Relaxed point defects in Nb2C (Pnma)

Each is one defect in a periodic cell, named by the atoms that it adds and removes. Nearby atoms may have rearranged, and its site needn't be the most stable one. Unless it was free, the lattice is the bulk crystal's, which may come from another functional.

One interstitial B atom (BC24Nb48), relaxed in r2SCAN with the lattice free:
73
Lattice="0.0162 0 9.9798 -0.0081 9.3025 -4.9899 -10.9696 0 4.9721" pbc="T T T"
C -4.158 8.527 -2.473
Nb -6.009 8.513 -1.286
Nb -0.528 8.522 -1.254
Nb -0.523 5.427 -1.238
Nb -3.276 6.975 -1.201
C -9.642 8.506 -0.058
C -1.392 3.884 0.044
C -1.387 6.968 0.017
Nb -5.012 3.873 1.246
Nb -7.74 5.445 1.155
Nb -10.504 6.965 1.191
Nb -5.004 6.976 1.245
Nb -7.738 8.527 1.157
Nb -2.262 2.323 1.297
Nb -2.262 5.428 1.298
Nb -2.266 8.522 1.29
C -6.867 3.879 2.428
C -6.867 6.977 2.428
C -4.15 2.323 2.518
C -4.15 5.421 2.517
C -4.141 8.524 2.521
Nb -8.757 6.974 3.64
Nb -8.71 0.769 3.7
Nb -5.998 2.323 3.712
Nb -0.544 2.323 3.724
Nb -8.71 3.877 3.7
Nb -6.001 5.435 3.704
Nb -0.52 5.426 3.735
Nb -6.004 8.522 3.703
Nb -3.277 0.771 3.786
Nb -3.277 3.875 3.786
Nb -3.268 6.974 3.789
Nb -0.515 8.522 3.752
C -9.634 5.443 4.932
C -9.62 8.51 4.897
C -1.407 0.775 4.993
C -9.621 2.323 5.024
C -1.407 3.871 4.993
C -1.379 6.981 5.007
Nb -7.73 5.422 6.147
Nb -7.732 8.503 6.145
Nb -10.49 0.754 6.198
Nb -4.993 0.774 6.239
Nb -7.732 2.323 6.155
Nb -10.49 3.892 6.198
Nb -4.993 3.872 6.239
Nb -10.496 6.983 6.18
Nb -4.996 6.972 6.235
Nb -2.256 2.323 6.3
Nb -2.258 5.426 6.28
Nb -2.254 8.52 6.288
C -6.852 0.771 7.421
C -6.852 3.875 7.421
C -6.859 6.971 7.418
C -4.139 2.323 7.521
C -4.133 5.424 7.511
Nb -8.745 0.765 8.633
Nb -8.745 3.881 8.633
Nb -8.748 6.975 8.63
Nb -5.994 2.323 8.687
Nb -5.996 5.427 8.692
Nb -3.262 0.771 8.784
Nb -0.503 2.323 8.779
Nb -3.262 3.875 8.784
C -9.632 2.323 9.793
C -9.612 5.438 9.886
C -1.376 0.762 10.024
Nb -10.51 0.761 11.107
Nb -10.51 3.885 11.107
Nb -4.996 0.773 11.226
Nb -7.772 2.323 11.174
C -6.851 0.767 12.408
B -9.627 2.323 12.422
